Relaxed structures from a DFT study of these cases:
- a 2-atom Mo cluster on fluorinated α-Al2O3(0001), with 15.3 bridging F per nm²
- a single Mo adatom on fluorinated α-Al2O3(0001), with 15.3 bridging F per nm²
- a 3-atom Mo cluster on fluorinated α-Al2O3(0001), with 15.3 bridging F per nm²
- a 4-atom Mo cluster on fluorinated α-Al2O3(0001), with 15.3 bridging F per nm²
- a 5-atom Mo cluster on fluorinated α-Al2O3(0001), with 15.3 bridging F per nm²
- a 6-atom Mo cluster on fluorinated α-Al2O3(0001), with 15.3 bridging F per nm²

They can include metastable forms and reference structures, such as a clean host or a free molecule. Learned potentials proposed many of the starting structures, and made any amorphous part.

A slab (Al42F42Mo3O42, net moment 2 μB), relaxed in r2SCAN+rVV10 with the first 28 atoms held:
129
Lattice="12.5758 0 0 -6.2879 10.891 0 0 0 24.8" pbc="T T F"
F 10.911 0.64 2
F 1.388 1.123 2
F 3.873 1.349 2
F 6.419 2.195 2
F 9.472 2.679 2
F -0.618 2.905 2
F 1.928 3.751 2
F 4.981 4.235 2
F 7.466 4.461 2
F -2.564 5.307 2
F 0.489 5.791 2
F 2.975 6.017 2
F 5.521 6.863 2
F -4.002 7.347 2
F -1.516 7.573 2
F 1.03 8.419 2
F 4.082 8.903 2
F 6.568 9.129 2
F -3.462 9.975 2
F -0.409 10.458 2
F 2.077 10.684 2
Al 5.39 1.037 2.824
Al 0.899 2.593 2.824
Al 8.984 4.149 2.824
Al 4.492 5.705 2.824
Al 0.001 7.261 2.824
Al -4.49 8.817 2.824
Al 3.594 10.373 2.824
Al 2.695 0.519 3.152
Al 10.78 2.075 3.152
Al 6.29 3.631 3.152
Al 1.797 5.187 3.152
Al -2.694 6.742 3.152
Al 5.39 8.298 3.152
Al 0.9 9.854 3.152
O 4.279 0.076 4.066
O 6.778 0.556 4.067
O 9.605 0.924 4.066
O -0.212 1.632 4.065
O 2.287 2.112 4.065
O 5.113 2.479 4.065
O 7.873 3.188 4.066
O 10.371 3.668 4.065
O 0.621 4.035 4.066
O 3.381 4.744 4.065
O 5.879 5.224 4.066
O 8.706 5.592 4.065
O -1.11 6.3 4.065
O 1.388 6.779 4.065
O 4.215 7.147 4.066
O 6.975 7.856 4.066
O -3.103 8.337 4.067
O -0.276 8.703 4.065
O 2.484 9.411 4.066
O 4.982 9.891 4.066
O -4.766 10.26 4.068
Al -0.001 0 4.882
Al 8.087 1.555 4.885
Al 3.594 3.113 4.877
Al -0.899 4.668 4.883
Al 7.187 6.223 4.882
Al 2.696 7.779 4.883
Al -1.793 9.335 4.879
Al 5.393 1.036 5.424
Al 0.896 2.597 5.423
Al 8.984 4.148 5.425
Al 4.492 5.707 5.426
Al 0.002 7.259 5.425
Al -4.491 8.816 5.427
Al 3.594 10.372 5.427
O 8.362 0.113 6.241
O 11.19 0.482 6.242
O 1.111 0.965 6.239
O 3.87 1.667 6.242
O 6.696 2.039 6.241
O 9.196 2.516 6.242
O -0.623 3.224 6.241
O 2.205 3.593 6.242
O 4.705 4.072 6.241
O 7.463 4.782 6.239
O -2.286 5.149 6.241
O 0.213 5.628 6.241
O 2.972 6.336 6.242
O 5.799 6.707 6.241
O 8.299 7.184 6.242
O -1.521 7.889 6.239
O 1.309 8.26 6.238
O 3.809 8.74 6.241
O 6.567 9.45 6.243
O -0.688 10.294 6.242
O -3.181 9.82 6.251
Al 2.686 0.523 7.141
Al 10.779 2.074 7.166
Al 6.293 3.632 7.158
Al 1.794 5.19 7.165
Al -2.697 6.737 7.165
Al 5.391 8.298 7.166
Al 0.902 9.85 7.16
Al 0 0 7.481
Al 8.085 1.556 7.485
Al 3.589 3.121 7.47
Al -0.898 4.666 7.48
Al 7.185 6.223 7.479
Al 2.697 7.78 7.48
Al -1.79 9.319 7.474
F 7.041 0.398 8.296
F 9.602 1.239 8.31
F -0.481 1.471 8.309
F 2.58 1.95 8.315
F 5.104 2.79 8.307
F 7.6 3.032 8.305
F -1.928 3.512 8.31
F 0.618 4.352 8.309
F 3.107 4.583 8.31
F 6.153 5.066 8.306
F 8.699 5.905 8.309
F -1.385 6.136 8.309
F 1.664 6.626 8.309
F 4.212 7.464 8.31
F 6.702 7.692 8.31
F -2.829 8.179 8.308
F -0.276 9.011 8.302
F 2.212 9.252 8.306
F 5.262 9.735 8.312
F -4.762 10.583 8.304
F -2.265 10.808 8.327
Mo 4.864 0.873 10.614
Mo 6.497 2.068 11.981
Mo 5.783 0.155 12.497

A slab (Al42F42Mo3O42, net moment 2 μB), relaxed in r2SCAN+rVV10 with the first 28 atoms held:
129
Lattice="12.5758 0 0 -6.2879 10.891 0 0 0 24.8" pbc="T T F"
F 10.911 0.64 2
F 1.388 1.123 2
F 3.873 1.349 2
F 6.419 2.195 2
F 9.472 2.679 2
F -0.618 2.905 2
F 1.928 3.751 2
F 4.981 4.235 2
F 7.466 4.461 2
F -2.564 5.307 2
F 0.489 5.791 2
F 2.975 6.017 2
F 5.521 6.863 2
F -4.002 7.347 2
F -1.516 7.573 2
F 1.03 8.419 2
F 4.082 8.903 2
F 6.568 9.129 2
F -3.462 9.975 2
F -0.409 10.458 2
F 2.077 10.684 2
Al 5.39 1.037 2.824
Al 0.899 2.593 2.824
Al 8.984 4.149 2.824
Al 4.492 5.705 2.824
Al 0.001 7.261 2.824
Al -4.49 8.817 2.824
Al 3.594 10.373 2.824
Al 2.695 0.519 3.152
Al 10.78 2.074 3.153
Al 6.289 3.63 3.152
Al 1.798 5.186 3.152
Al -2.694 6.742 3.151
Al 5.39 8.298 3.152
Al 0.9 9.854 3.152
O 4.279 0.076 4.065
O 6.778 0.556 4.066
O 9.604 0.924 4.065
O -0.211 1.632 4.065
O 2.287 2.112 4.065
O 5.113 2.479 4.066
O 7.873 3.188 4.066
O 10.371 3.67 4.067
O 0.623 4.035 4.065
O 3.382 4.744 4.065
O 5.88 5.223 4.065
O 8.708 5.592 4.068
O -1.11 6.299 4.066
O 1.388 6.779 4.066
O 4.215 7.147 4.065
O 6.975 7.856 4.065
O -3.103 8.336 4.065
O -0.277 8.703 4.065
O 2.483 9.411 4.066
O 4.981 9.891 4.065
O -4.768 10.259 4.066
Al -0.001 0 4.883
Al 8.085 1.556 4.882
Al 3.594 3.112 4.883
Al -0.895 4.668 4.879
Al 7.185 6.223 4.881
Al 2.697 7.779 4.885
Al -1.796 9.336 4.877
Al 5.39 1.039 5.426
Al 0.9 2.591 5.425
Al 8.984 4.148 5.427
Al 4.493 5.705 5.427
Al 0.003 7.26 5.424
Al -4.495 8.82 5.423
Al 3.594 10.371 5.426
O 8.361 0.114 6.24
O 11.188 0.481 6.241
O 1.111 0.961 6.242
O 3.87 1.668 6.242
O 6.697 2.038 6.242
O 9.196 2.517 6.242
O -0.623 3.222 6.238
O 2.208 3.593 6.238
O 4.707 4.073 6.242
O 7.466 4.782 6.244
O 0.21 5.627 6.242
O 2.972 6.337 6.24
O 5.8 6.705 6.242
O 8.296 7.188 6.239
O -1.52 7.89 6.241
O 1.306 8.262 6.241
O 3.806 8.74 6.243
O 6.564 9.448 6.242
O -3.185 9.816 6.243
O -0.685 10.295 6.241
O -2.283 5.153 6.251
Al -2.704 6.747 7.14
Al 2.693 0.522 7.165
Al 10.777 2.07 7.164
Al 6.289 3.631 7.165
Al 1.801 5.183 7.16
Al 5.389 8.297 7.166
Al 0.903 9.855 7.16
Al 0 -0.001 7.479
Al 8.083 1.556 7.479
Al 3.595 3.113 7.48
Al -0.891 4.652 7.475
Al 7.186 6.223 7.48
Al 2.695 7.779 7.486
Al -1.8 9.344 7.47
F 7.051 0.399 8.307
F 9.598 1.238 8.31
F -0.486 1.469 8.308
F 2.563 1.959 8.309
F 5.11 2.796 8.31
F 7.601 3.025 8.31
F -1.931 3.512 8.308
F 0.624 4.339 8.298
F 3.112 4.584 8.305
F 6.16 5.068 8.312
F 8.712 5.916 8.304
F -1.367 6.143 8.325
F 1.652 6.621 8.295
F 4.212 7.462 8.31
F 6.705 7.694 8.309
F -2.812 8.173 8.314
F -0.286 9.015 8.309
F 2.21 9.254 8.306
F 5.258 9.735 8.31
F -4.772 10.576 8.309
F -2.283 10.806 8.31
Mo -0.562 6.991 10.647
Mo 1.075 8.102 12.073
Mo 0.501 6.091 12.357

A slab (Al42F42Mo3O42, net moment 2 μB), relaxed in PBEsol with the first 28 atoms held:
129
Lattice="12.5758 0 0 -6.2879 10.891 0 0 0 24.8" pbc="T T F"
F 10.911 0.64 2
F 1.388 1.123 2
F 3.873 1.349 2
F 6.419 2.195 2
F 9.472 2.679 2
F -0.618 2.905 2
F 1.928 3.751 2
F 4.981 4.235 2
F 7.466 4.461 2
F -2.564 5.307 2
F 0.489 5.791 2
F 2.975 6.017 2
F 5.521 6.863 2
F -4.002 7.347 2
F -1.516 7.573 2
F 1.03 8.419 2
F 4.082 8.903 2
F 6.568 9.129 2
F -3.462 9.975 2
F -0.409 10.458 2
F 2.077 10.684 2
Al 5.39 1.037 2.824
Al 0.899 2.593 2.824
Al 8.984 4.149 2.824
Al 4.492 5.705 2.824
Al 0.001 7.261 2.824
Al -4.49 8.817 2.824
Al 3.594 10.373 2.824
Al 2.696 0.519 3.168
Al 10.78 2.075 3.167
Al 6.289 3.63 3.168
Al 1.797 5.187 3.167
Al -2.694 6.742 3.168
Al 5.39 8.298 3.167
Al 0.9 9.854 3.168
O 4.28 0.076 4.081
O 6.776 0.555 4.081
O 9.606 0.923 4.079
O -0.211 1.633 4.078
O 2.286 2.112 4.08
O 5.114 2.478 4.08
O 7.874 3.188 4.079
O 10.37 3.668 4.079
O 0.622 4.035 4.08
O 3.381 4.745 4.079
O 5.878 5.223 4.079
O 8.707 5.591 4.079
O -1.109 6.301 4.079
O 1.387 6.779 4.079
O 4.216 7.146 4.079
O 6.976 7.857 4.079
O -3.104 8.337 4.082
O -0.275 8.703 4.081
O 2.485 9.412 4.079
O 4.981 9.891 4.079
O -4.766 10.258 4.082
Al -0.001 0 4.901
Al 8.086 1.556 4.906
Al 3.594 3.114 4.904
Al -0.899 4.668 4.904
Al 7.187 6.223 4.903
Al 2.696 7.779 4.904
Al -1.794 9.335 4.907
Al 5.393 1.037 5.44
Al 0.897 2.597 5.437
Al 8.983 4.148 5.439
Al 4.492 5.705 5.439
Al 0.003 7.26 5.44
Al -4.49 8.816 5.44
Al 3.593 10.371 5.439
O 8.361 0.113 6.263
O 11.189 0.483 6.264
O 1.109 0.961 6.261
O 3.869 1.666 6.266
O 6.7 2.039 6.263
O 9.197 2.515 6.264
O -0.623 3.225 6.264
O 2.207 3.593 6.266
O 4.705 4.071 6.262
O 7.461 4.781 6.262
O -2.284 5.15 6.263
O 0.215 5.627 6.264
O 2.971 6.336 6.264
O 5.8 6.707 6.264
O 8.299 7.182 6.263
O -1.522 7.891 6.263
O 1.311 8.263 6.262
O 3.81 8.738 6.264
O 6.565 9.449 6.266
O -3.181 9.82 6.275
O -0.687 10.296 6.272
Al 2.686 0.523 7.169
Al 10.778 2.075 7.19
Al 6.29 3.63 7.19
Al 1.797 5.186 7.192
Al -2.696 6.738 7.191
Al 5.391 8.296 7.191
Al 0.904 9.854 7.194
Al 12.571 -0.001 7.505
Al 8.084 1.555 7.511
Al 3.596 3.114 7.511
Al -0.897 4.668 7.507
Al 7.186 6.222 7.507
Al 2.697 7.778 7.506
Al -1.788 9.323 7.515
F 7.055 0.397 8.347
F 9.604 1.239 8.349
F -0.483 1.47 8.35
F 2.559 1.95 8.346
F 5.114 2.795 8.344
F 7.604 3.03 8.347
F 0.619 4.351 8.349
F 6.153 5.068 8.348
F 8.703 5.903 8.348
F -1.383 6.139 8.348
F 1.664 6.624 8.349
F 4.214 7.461 8.349
F 6.703 7.695 8.349
F -2.835 8.176 8.346
F -0.267 9.003 8.342
F 2.219 9.251 8.349
F -1.928 3.511 8.35
F 3.108 4.584 8.351
F 5.258 9.734 8.352
F -4.771 10.581 8.351
F -2.288 10.803 8.38
Mo 3.86 0.158 11.076
Mo 5.186 1.512 12.17
Mo -0.942 10.051 12.175

A slab (Al42F42Mo3O42, net moment 2 μB), relaxed in rev-vdW-DF2 with the first 28 atoms held:
129
Lattice="12.5758 0 0 -6.2879 10.891 0 0 0 24.8" pbc="T T F"
F 10.911 0.64 2
F 1.388 1.123 2
F 3.873 1.349 2
F 6.419 2.195 2
F 9.472 2.679 2
F -0.618 2.905 2
F 1.928 3.751 2
F 4.981 4.235 2
F 7.466 4.461 2
F -2.564 5.307 2
F 0.489 5.791 2
F 2.975 6.017 2
F 5.521 6.863 2
F -4.002 7.347 2
F -1.516 7.573 2
F 1.03 8.419 2
F 4.082 8.903 2
F 6.568 9.129 2
F -3.462 9.975 2
F -0.409 10.458 2
F 2.077 10.684 2
Al 5.39 1.037 2.824
Al 0.899 2.593 2.824
Al 8.984 4.149 2.824
Al 4.492 5.705 2.824
Al 0.001 7.261 2.824
Al -4.49 8.817 2.824
Al 3.594 10.373 2.824
Al 2.696 0.519 3.176
Al 10.78 2.075 3.176
Al 6.289 3.63 3.176
Al 1.797 5.187 3.176
Al -2.694 6.742 3.176
Al 5.39 8.298 3.176
Al 0.9 9.854 3.176
O 4.279 0.076 4.091
O 6.778 0.555 4.091
O 9.606 0.924 4.09
O -0.212 1.633 4.089
O 2.287 2.112 4.09
O 5.114 2.479 4.09
O 7.873 3.188 4.09
O 10.371 3.667 4.09
O 0.622 4.036 4.09
O 3.38 4.744 4.089
O 5.88 5.223 4.09
O 8.707 5.592 4.09
O -1.11 6.3 4.09
O 1.388 6.779 4.09
O 4.216 7.147 4.09
O 6.974 7.856 4.09
O -3.103 8.336 4.091
O -0.275 8.704 4.09
O 2.484 9.411 4.09
O 4.982 9.89 4.09
O -4.766 10.259 4.091
Al -0.001 0 4.915
Al 8.086 1.556 4.92
Al 3.595 3.114 4.917
Al -0.899 4.668 4.918
Al 7.187 6.223 4.918
Al 2.696 7.779 4.918
Al -1.794 9.335 4.918
Al 5.393 1.037 5.457
Al 0.897 2.597 5.455
Al 8.983 4.148 5.457
Al 4.492 5.705 5.457
Al 0.002 7.26 5.458
Al -4.491 8.815 5.457
Al 3.593 10.371 5.457
O 8.361 0.112 6.285
O 11.189 0.484 6.286
O 1.11 0.96 6.28
O 3.869 1.665 6.285
O 6.699 2.04 6.284
O 9.199 2.515 6.286
O -0.624 3.224 6.286
O 2.206 3.595 6.287
O 4.707 4.071 6.284
O 7.46 4.779 6.285
O -2.285 5.152 6.285
O 0.216 5.627 6.286
O 2.97 6.335 6.286
O 5.799 6.708 6.286
O 8.3 7.182 6.285
O -1.523 7.889 6.283
O 1.31 8.264 6.284
O 3.811 8.738 6.286
O 6.564 9.448 6.287
O -3.182 9.821 6.292
O -0.685 10.295 6.29
Al 2.687 0.523 7.189
Al 10.779 2.075 7.216
Al 6.29 3.629 7.215
Al 1.797 5.186 7.218
Al -2.696 6.739 7.216
Al 5.391 8.296 7.217
Al 0.903 9.854 7.218
Al 12.572 -0.001 7.535
Al 8.084 1.555 7.542
Al 3.596 3.114 7.539
Al -0.897 4.668 7.538
Al 7.186 6.222 7.538
Al 2.697 7.779 7.538
Al -1.788 9.323 7.539
F 7.04 0.402 8.375
F 9.606 1.226 8.379
F -0.472 1.479 8.379
F 2.549 1.954 8.373
F 5.115 2.779 8.371
F 7.613 3.038 8.378
F -1.94 3.516 8.38
F 0.621 4.338 8.379
F 3.119 4.591 8.38
F 6.141 5.072 8.378
F 8.705 5.892 8.379
F -1.373 6.148 8.378
F 1.652 6.628 8.38
F 4.216 7.449 8.379
F 6.714 7.703 8.379
F -2.847 8.184 8.374
F -0.268 8.991 8.369
F 2.227 9.259 8.379
F 5.247 9.739 8.382
F -4.766 10.568 8.378
F -2.274 10.813 8.398
Mo 3.927 0.205 11.099
Mo 5.313 1.579 12.122
Mo -0.824 10.094 12.146

A slab (Al42F42Mo3O42, net moment 2 μB), relaxed in PBEsol with the first 28 atoms held:
129
Lattice="12.5758 0 0 -6.2879 10.891 0 0 0 24.8" pbc="T T F"
F 10.911 0.64 2
F 1.388 1.123 2
F 3.873 1.349 2
F 6.419 2.195 2
F 9.472 2.679 2
F -0.618 2.905 2
F 1.928 3.751 2
F 4.981 4.235 2
F 7.466 4.461 2
F -2.564 5.307 2
F 0.489 5.791 2
F 2.975 6.017 2
F 5.521 6.863 2
F -4.002 7.347 2
F -1.516 7.573 2
F 1.03 8.419 2
F 4.082 8.903 2
F 6.568 9.129 2
F -3.462 9.975 2
F -0.409 10.458 2
F 2.077 10.684 2
Al 5.39 1.037 2.824
Al 0.899 2.593 2.824
Al 8.984 4.149 2.824
Al 4.492 5.705 2.824
Al 0.001 7.261 2.824
Al -4.49 8.817 2.824
Al 3.594 10.373 2.824
Al 2.696 0.519 3.168
Al 10.78 2.075 3.168
Al 6.289 3.63 3.168
Al 1.797 5.187 3.167
Al -2.694 6.742 3.168
Al 5.39 8.298 3.167
Al 0.9 9.854 3.168
O 4.28 0.077 4.081
O 6.776 0.556 4.08
O 9.606 0.923 4.08
O -0.211 1.633 4.079
O 2.286 2.112 4.08
O 5.114 2.478 4.08
O 7.874 3.188 4.08
O 10.37 3.668 4.079
O 0.623 4.035 4.079
O 3.382 4.745 4.079
O 5.878 5.223 4.079
O 8.707 5.59 4.079
O -1.109 6.301 4.079
O 1.387 6.779 4.079
O 4.215 7.146 4.079
O 6.976 7.857 4.079
O -3.104 8.336 4.081
O -0.275 8.703 4.08
O 2.484 9.412 4.079
O 4.981 9.891 4.079
O -4.766 10.258 4.081
Al -0.001 -0.001 4.904
Al 8.086 1.556 4.905
Al 3.594 3.113 4.901
Al -0.899 4.668 4.904
Al 7.187 6.224 4.904
Al 2.696 7.779 4.904
Al -1.795 9.335 4.904
Al 5.392 1.037 5.439
Al 0.897 2.595 5.437
Al 8.983 4.149 5.439
Al 4.492 5.706 5.439
Al 0.002 7.26 5.439
Al -4.491 8.816 5.44
Al 3.593 10.372 5.44
O 8.361 0.114 6.265
O 11.19 0.483 6.264
O 1.111 0.961 6.263
O 3.869 1.667 6.266
O 6.698 2.039 6.264
O 9.197 2.515 6.264
O -0.624 3.225 6.264
O 2.206 3.594 6.264
O 4.705 4.07 6.264
O 7.462 4.781 6.263
O -2.285 5.15 6.263
O 0.214 5.627 6.264
O 2.971 6.336 6.264
O 5.8 6.707 6.264
O 8.299 7.183 6.264
O -1.523 7.89 6.262
O 1.309 8.262 6.264
O 3.809 8.738 6.263
O 6.565 9.45 6.265
O -3.181 9.819 6.272
O -0.686 10.294 6.269
Al 2.689 0.52 7.176
Al 10.779 2.075 7.192
Al 6.291 3.631 7.19
Al 1.796 5.188 7.191
Al -2.696 6.739 7.192
Al 5.39 8.297 7.192
Al 0.902 9.853 7.193
Al 12.574 0 7.508
Al 8.085 1.556 7.511
Al 3.593 3.116 7.503
Al -0.898 4.667 7.507
Al 7.186 6.223 7.507
Al 2.696 7.779 7.508
Al -1.79 9.324 7.508
F 7.05 0.398 8.348
F 9.604 1.239 8.349
F -0.483 1.472 8.349
F 7.601 3.03 8.349
F -1.929 3.512 8.35
F 0.62 4.351 8.349
F 3.11 4.584 8.349
F 6.152 5.067 8.348
F 8.702 5.905 8.349
F -1.383 6.139 8.349
F 1.663 6.624 8.349
F 4.214 7.461 8.349
F 6.702 7.694 8.349
F -2.831 8.178 8.347
F -0.274 9.012 8.347
F 2.214 9.252 8.349
F -4.767 10.579 8.347
F 2.569 1.952 8.356
F 5.108 2.796 8.352
F 5.257 9.734 8.351
F -2.279 10.806 8.37
Mo 4.524 0.726 11.039
Mo 5.962 1.836 12.58
Mo -1.042 10.764 12.896

A slab (Al42F42Mo3O42, net moment 2 μB), relaxed in rev-vdW-DF2 with the first 28 atoms held:
129
Lattice="12.5758 0 0 -6.2879 10.891 0 0 0 24.8" pbc="T T F"
F 10.911 0.64 2
F 1.388 1.123 2
F 3.873 1.349 2
F 6.419 2.195 2
F 9.472 2.679 2
F -0.618 2.905 2
F 1.928 3.751 2
F 4.981 4.235 2
F 7.466 4.461 2
F -2.564 5.307 2
F 0.489 5.791 2
F 2.975 6.017 2
F 5.521 6.863 2
F -4.002 7.347 2
F -1.516 7.573 2
F 1.03 8.419 2
F 4.082 8.903 2
F 6.568 9.129 2
F -3.462 9.975 2
F -0.409 10.458 2
F 2.077 10.684 2
Al 5.39 1.037 2.824
Al 0.899 2.593 2.824
Al 8.984 4.149 2.824
Al 4.492 5.705 2.824
Al 0.001 7.261 2.824
Al -4.49 8.817 2.824
Al 3.594 10.373 2.824
Al 2.696 0.519 3.176
Al 10.78 2.075 3.176
Al 6.289 3.63 3.176
Al 1.797 5.187 3.176
Al -2.694 6.742 3.176
Al 5.39 8.298 3.176
Al 0.9 9.854 3.177
O 4.279 0.076 4.091
O 6.777 0.555 4.091
O 9.605 0.924 4.089
O -0.212 1.632 4.09
O 2.287 2.112 4.09
O 5.113 2.48 4.089
O 7.873 3.188 4.09
O 10.371 3.667 4.09
O 0.623 4.036 4.09
O 3.381 4.744 4.089
O 5.88 5.223 4.09
O 8.707 5.592 4.09
O -1.11 6.299 4.089
O 1.389 6.779 4.089
O 4.216 7.147 4.09
O 6.975 7.856 4.09
O -3.103 8.336 4.091
O -0.275 8.704 4.09
O 2.484 9.411 4.089
O 4.982 9.89 4.09
O -4.766 10.26 4.092
Al 0 -0.001 4.918
Al 8.086 1.556 4.92
Al 3.594 3.113 4.913
Al -0.898 4.668 4.918
Al 7.188 6.224 4.918
Al 2.696 7.78 4.918
Al -1.795 9.335 4.918
Al 5.392 1.037 5.457
Al 0.897 2.594 5.456
Al 8.984 4.148 5.457
Al 4.493 5.706 5.457
Al 0.002 7.26 5.457
Al -4.49 8.816 5.458
Al 3.594 10.373 5.458
O 8.361 0.112 6.283
O 11.19 0.485 6.286
O 1.113 0.961 6.285
O 3.867 1.667 6.286
O 6.697 2.041 6.285
O 9.198 2.515 6.287
O -0.624 3.224 6.286
O 2.205 3.596 6.286
O 4.708 4.071 6.285
O 7.462 4.781 6.284
O -2.285 5.152 6.286
O 0.216 5.627 6.286
O 2.97 6.335 6.286
O 5.8 6.709 6.286
O 8.301 7.183 6.286
O -1.522 7.889 6.284
O 1.31 8.263 6.284
O 3.811 8.739 6.285
O 6.565 9.448 6.287
O -3.181 9.821 6.292
O -0.684 10.293 6.286
Al 2.691 0.52 7.206
Al 10.78 2.074 7.217
Al 6.292 3.631 7.212
Al 1.796 5.189 7.216
Al -2.695 6.74 7.216
Al 5.391 8.298 7.217
Al 0.902 9.851 7.214
Al 0 0.001 7.538
Al 8.086 1.555 7.542
Al 3.591 3.117 7.529
Al -0.898 4.668 7.538
Al 7.186 6.223 7.538
Al 2.697 7.78 7.538
Al -1.79 9.326 7.537
F 7.032 0.402 8.364
F 9.606 1.226 8.379
F -0.472 1.48 8.38
F 2.556 1.96 8.382
F 5.108 2.781 8.38
F 7.612 3.04 8.375
F -1.941 3.516 8.38
F 0.622 4.339 8.379
F 3.118 4.591 8.379
F 6.141 5.071 8.377
F 8.705 5.894 8.38
F -1.374 6.146 8.38
F 1.652 6.63 8.379
F 4.215 7.451 8.38
F 6.712 7.702 8.38
F -2.84 8.184 8.379
F -0.271 8.994 8.371
F 2.224 9.261 8.377
F 5.248 9.739 8.381
F -4.763 10.567 8.378
F -2.264 10.817 8.393
Mo 4.958 0.813 11.09
Mo 6.907 1.792 12.089
Mo -0.084 10.66 12.466

A slab (Al42F42Mo4O42), relaxed in r2SCAN+rVV10 with the first 28 atoms held:
130
Lattice="12.5758 0 0 -6.2879 10.891 0 0 0 24.8" pbc="T T F"
F 10.911 0.64 2
F 1.388 1.123 2
F 3.873 1.349 2
F 6.419 2.195 2
F 9.472 2.679 2
F -0.618 2.905 2
F 1.928 3.751 2
F 4.981 4.235 2
F 7.466 4.461 2
F -2.564 5.307 2
F 0.489 5.791 2
F 2.975 6.017 2
F 5.521 6.863 2
F -4.002 7.347 2
F -1.516 7.573 2
F 1.03 8.419 2
F 4.082 8.903 2
F 6.568 9.129 2
F -3.462 9.975 2
F -0.409 10.458 2
F 2.077 10.684 2
Al 5.39 1.037 2.824
Al 0.899 2.593 2.824
Al 8.984 4.149 2.824
Al 4.492 5.705 2.824
Al 0.001 7.261 2.824
Al -4.49 8.817 2.824
Al 3.594 10.373 2.824
Al 2.696 0.519 3.153
Al 10.78 2.075 3.153
Al 6.289 3.63 3.153
Al 1.797 5.186 3.153
Al -2.694 6.742 3.153
Al 5.391 8.298 3.153
Al 0.899 9.854 3.153
O 4.28 0.076 4.066
O 6.779 0.556 4.066
O 9.605 0.924 4.067
O -0.212 1.631 4.065
O 2.286 2.111 4.067
O 5.113 2.48 4.065
O 7.873 3.189 4.066
O 10.373 3.669 4.065
O 0.622 4.035 4.066
O 3.382 4.743 4.065
O 5.88 5.224 4.066
O 8.706 5.591 4.066
O -1.111 6.3 4.065
O 1.389 6.78 4.065
O 4.216 7.148 4.066
O 6.975 7.855 4.066
O -3.103 8.336 4.065
O -0.277 8.704 4.065
O 2.484 9.411 4.066
O 4.981 9.892 4.068
O -4.767 10.259 4.065
Al 0.002 0 4.878
Al 8.085 1.557 4.881
Al 3.595 3.111 4.883
Al -0.897 4.67 4.882
Al 7.187 6.223 4.883
Al 2.696 7.779 4.88
Al -1.796 9.336 4.883
Al 5.392 1.038 5.426
Al 0.9 2.593 5.424
Al 8.983 4.152 5.425
Al 4.494 5.703 5.425
Al -0.001 7.264 5.425
Al -4.49 8.814 5.425
Al 3.593 10.372 5.427
O 8.361 0.112 6.242
O 11.189 0.484 6.25
O 1.109 0.958 6.24
O 3.872 1.669 6.241
O 6.698 2.037 6.242
O 9.194 2.518 6.24
O -0.621 3.221 6.241
O 2.209 3.594 6.239
O 4.707 4.072 6.242
O 7.464 4.78 6.243
O -2.285 5.149 6.243
O 0.21 5.632 6.238
O 2.974 6.338 6.239
O 5.798 6.705 6.241
O 8.298 7.184 6.242
O -1.52 7.893 6.242
O 1.308 8.262 6.242
O 3.807 8.74 6.243
O 6.564 9.446 6.24
O -3.185 9.817 6.24
O -0.685 10.297 6.243
Al 10.773 2.078 7.15
Al 1.797 5.189 7.143
Al 2.697 0.516 7.157
Al 6.29 3.629 7.164
Al -2.694 6.743 7.164
Al 5.389 8.294 7.163
Al 0.898 9.854 7.165
Al 8.085 1.554 7.48
Al 3.596 3.11 7.483
Al -0.899 4.669 7.483
Al 7.187 6.222 7.479
Al 2.694 7.781 7.478
Al -1.797 9.336 7.48
Al 6.29 10.881 7.471
F 7.054 0.401 8.311
F 9.606 1.245 8.308
F -0.481 1.462 8.335
F 2.55 1.954 8.292
F 5.111 2.793 8.308
F 7.602 3.024 8.309
F -1.927 3.505 8.305
F 0.629 4.348 8.286
F 3.11 4.588 8.312
F 6.159 5.067 8.312
F 8.703 5.909 8.309
F -1.379 6.139 8.308
F 1.667 6.619 8.307
F 4.208 7.461 8.31
F 6.7 7.692 8.309
F -2.827 8.181 8.31
F -0.282 9.023 8.311
F 2.208 9.247 8.312
F 5.259 9.735 8.31
F -4.773 10.573 8.307
F -2.283 10.807 8.306
Mo 0.268 2.08 10.986
Mo 2.308 4.431 11.436
Mo 2.636 2.424 11.943
Mo -0.164 3.906 11.928
